Relaxed surfaces of Ti3RhC2 (P63/mmc)

Miller indices refer to the conventional cell with roughly a = 3.0 Å, c = 17.5 Å. A slab's termination, or an adsorbate's site, needn't be the most stable one. Unless it was free, the lattice is the bulk crystal's, which may come from another functional.

A (0001) slab (4 C, 2 Rh and 6 Ti atoms), relaxed in LDA with the first 5 atoms held:
12
Lattice="2.9892 0 0 -1.4946 2.5888 0 0 0 30.2473" pbc="T T F"
Ti 0 0 11.736
C 1.495 0.863 13.01
Ti 0 1.726 14.125
Rh 0 0 16.122
Ti 0 1.726 18.12
Rh 0 0 7.44
Ti 1.495 0.863 9.327
C 0 1.726 10.479
C 1.495 0.863 19.226
Ti 0 0 20.494
C 0 1.726 21.794
Ti 1.495 0.863 22.834

A (10-10) slab (16 C, 8 Rh and 24 Ti atoms), relaxed in LDA:
48
Lattice="2.9892 0 0 0 17.5449 0 0 0 27.6438" pbc="T T F"
Rh 0 4.386 7.996
Ti 1.495 2.364 8.347
Ti 1.495 6.408 8.347
C 0 1.179 9.021
C 0 7.594 9.021
Ti 1.495 8.797 10
Ti 1.495 17.52 10
Rh 1.495 4.386 10.175
Ti 0 2.347 10.808
Ti 0 6.426 10.808
C 0 10.107 10.751
C 0 16.211 10.751
C 1.495 1.201 11.654
C 1.495 7.572 11.654
Ti 1.495 11.182 11.653
Ti 1.495 15.136 11.653
Rh 0 4.386 12.524
Ti 0 8.791 12.537
Ti 0 17.527 12.537
Rh 0 13.159 12.68
Ti 1.495 2.371 13.368
Ti 1.495 6.402 13.368
C 1.495 10.057 13.388
C 1.495 16.261 13.388
C 0 1.284 14.256
C 0 7.488 14.256
Ti 0 11.143 14.275
Ti 0 15.174 14.275
Rh 1.495 4.386 14.964
Ti 1.495 0.018 15.106
Ti 1.495 8.754 15.106
Rh 1.495 13.159 15.12
Ti 0 2.409 15.991
Ti 0 6.363 15.991
C 0 9.973 15.989
C 0 16.344 15.989
Ti 1.495 11.119 16.836
Ti 1.495 15.198 16.836
C 1.495 1.334 16.892
C 1.495 7.438 16.892
Rh 0 13.159 17.469
Ti 0 0.025 17.644
Ti 0 8.748 17.644
C 1.495 9.951 18.623
C 1.495 16.366 18.623
Ti 0 11.137 19.297
Ti 0 15.181 19.297
Rh 1.495 13.159 19.648

A (10-11) slab (16 C, 8 Rh and 24 Ti atoms), relaxed in LDA with the first 22 atoms held:
48
Lattice="2.9892 0 0 1.4946 17.7348 0 0 0 27.6404" pbc="T T F"
C 2.989 9.435 11.591
Ti 1.495 16.979 11.832
C 1.495 6.789 12.073
Rh 2.989 3.583 12.472
C 2.989 15.593 12.5
Ti 1.495 10.412 12.607
Ti 1.495 1.481 13.034
Ti 2.989 7.923 13.112
Ti 1.495 14.364 13.191
Ti 1.495 5.434 13.617
C 2.989 0.252 13.725
Rh 2.989 12.262 13.753
C 1.495 9.057 14.152
Ti 2.989 16.601 14.393
C 2.989 6.411 14.634
Rh 1.495 3.206 15.033
C 1.495 15.215 15.061
Ti 2.989 10.034 15.168
Ti 2.989 1.103 15.595
Ti 1.495 7.545 15.673
Ti 2.989 13.986 15.752
Ti 2.989 5.056 16.178
Ti 1.495 2.182 8.03
Rh 2.989 4.233 7.977
C 2.989 0.919 8.535
Ti 1.495 6.178 8.621
Ti 2.989 17.321 9.334
C 2.989 7.239 9.475
C 1.495 15.927 9.892
Rh 1.495 3.907 10.131
Ti 2.989 1.818 10.47
Ti 1.495 8.276 10.63
Ti 2.989 14.739 10.652
Ti 2.989 5.814 11.064
C 1.495 0.571 11.151
Rh 1.495 12.716 11.423
Rh 1.495 11.932 16.22
C 2.989 17.627 16.328
C 2.989 8.63 16.682
Ti 1.495 16.226 16.878
C 1.495 6.016 17.249
Ti 1.495 9.676 17.632
C 2.989 14.906 17.689
Ti 2.989 7.216 18.167
Ti 1.495 13.656 18.233
Rh 2.989 11.538 18.509
C 1.495 8.345 19.314
Ti 2.989 9.475 19.981

A (20-21) slab (32 C, 16 Rh and 48 Ti atoms), relaxed in LDA with the first 49 atoms held:
96
Lattice="2.9892 0 0 1.4946 35.1851 0 0 0 28.5375" pbc="T T F"
C 2.989 15.973 11.667
C 1.495 7.161 11.882
Ti 2.989 19.626 11.936
Rh 1.495 30.43 11.868
Ti 1.495 10.813 12.151
Ti 2.989 23.61 12.23
Ti 1.495 34.804 12.191
Ti 1.495 14.798 12.445
Rh 2.989 3.993 12.513
C 2.989 27.262 12.5
C 1.495 18.45 12.715
Ti 2.989 8.368 12.836
C 2.989 33.471 12.958
Ti 1.495 1.938 13.227
Rh 2.989 12.742 13.159
C 1.495 24.658 13.173
Ti 1.495 28.311 13.442
Ti 1.495 5.922 13.521
Ti 2.989 17.116 13.482
Ti 1.495 32.295 13.736
C 1.495 9.574 13.791
Rh 2.989 21.491 13.804
C 2.989 0.762 14.006
Ti 2.989 25.865 14.127
C 1.495 15.783 14.249
Rh 2.989 30.239 14.45
C 2.989 6.971 14.464
Ti 1.495 19.435 14.518
Ti 2.989 10.623 14.733
Ti 1.495 23.419 14.812
Ti 2.989 34.614 14.773
Ti 2.989 14.607 15.027
Rh 1.495 3.803 15.095
C 1.495 27.072 15.081
C 2.989 18.26 15.297
Ti 1.495 8.177 15.418
C 1.495 33.28 15.539
Rh 1.495 12.552 15.741
Ti 2.989 1.747 15.809
C 2.989 24.468 15.755
Ti 2.989 28.12 16.024
Ti 2.989 5.732 16.103
Ti 1.495 16.926 16.063
Ti 2.989 32.105 16.318
C 2.989 9.384 16.372
Rh 1.495 21.3 16.386
C 1.495 0.572 16.587
Ti 1.495 25.675 16.709
C 2.989 15.592 16.83
Rh 2.989 4.305 7.985
Ti 1.495 2.263 8.187
Ti 1.495 6.294 8.487
C 2.989 1.04 8.782
C 2.989 7.417 9.256
Rh 2.989 21.826 9.251
Ti 1.495 19.787 9.471
Ti 2.989 34.95 9.679
Ti 1.495 23.812 9.766
C 2.989 18.569 10.077
Rh 1.495 4.142 10.158
Ti 1.495 8.541 10.328
C 1.495 33.603 10.334
C 2.989 24.926 10.546
Ti 2.989 2.082 10.644
Ti 2.989 6.113 10.948
Ti 1.495 17.315 10.985
C 2.989 9.791 11.169
Ti 2.989 32.456 11.174
C 1.495 0.889 11.414
Rh 1.495 21.666 11.427
Ti 1.495 26.038 11.626
Rh 1.495 30.094 16.921
C 1.495 6.75 17.084
Ti 2.989 19.235 17.135
Ti 1.495 10.422 17.312
Ti 1.495 34.417 17.269
Ti 2.989 23.26 17.458
Ti 1.495 14.422 17.604
C 2.989 26.84 17.635
Ti 2.989 7.997 17.924
C 1.495 18.084 17.938
Rh 2.989 12.373 18.109
C 2.989 33.171 18.18
C 1.495 24.291 18.426
Ti 1.495 27.96 18.501
Ti 2.989 16.721 18.576
Ti 1.495 31.965 18.816
C 1.495 9.108 19
Ti 2.989 25.567 19.241
Rh 2.989 29.882 19.231
C 1.495 15.462 19.472
Ti 2.989 10.226 19.774
Ti 2.989 14.241 20.071
Rh 1.495 12.206 20.288
C 1.495 26.779 20.288
Ti 2.989 27.96 20.864

A (0001) slab (16 C, 8 Rh and 24 Ti atoms), relaxed in LDA:
48
Lattice="2.9892 0 0 0 10.3551 0 0 0 32.2449" pbc="T T F"
Rh 0 10.14 7.523
Rh 1.495 7.759 7.553
Ti 1.495 0.761 9.32
Ti 1.495 6.191 9.338
Ti 0 3.413 9.363
Ti 0 8.657 9.406
C 0 1.729 10.425
C 1.495 4.313 10.354
C 0 6.914 10.501
C 1.495 9.511 10.538
Ti 1.495 2.586 11.709
Ti 0 5.179 11.703
Ti 0 0.026 11.766
Ti 1.495 7.783 11.775
C 1.495 0.885 13.015
C 0 3.461 12.976
C 1.495 6.04 12.996
C 0 8.642 13.043
Ti 0 1.754 14.124
Ti 1.495 4.316 14.094
Ti 0 6.896 14.124
Ti 1.495 9.514 14.15
Rh 0 0.011 16.14
Rh 1.495 2.6 16.109
Rh 0 5.188 16.105
Rh 1.495 7.778 16.136
Ti 0 1.719 18.121
Ti 1.495 4.337 18.095
Ti 0 6.931 18.12
Ti 1.495 9.494 18.151
C 1.495 0.862 19.249
C 0 3.464 19.202
C 1.495 6.063 19.23
C 0 8.639 19.269
Ti 0 0.001 20.541
Ti 1.495 2.606 20.47
Ti 0 5.203 20.479
Ti 1.495 7.763 20.536
C 0 1.736 21.744
C 1.495 4.333 21.707
C 0 6.907 21.819
C 1.495 9.49 21.89
Ti 0 3.479 22.839
Ti 1.495 1.014 22.907
Ti 1.495 5.939 22.925
Ti 0 8.59 22.882
Rh 1.495 2.582 24.692
Rh 0 4.962 24.721
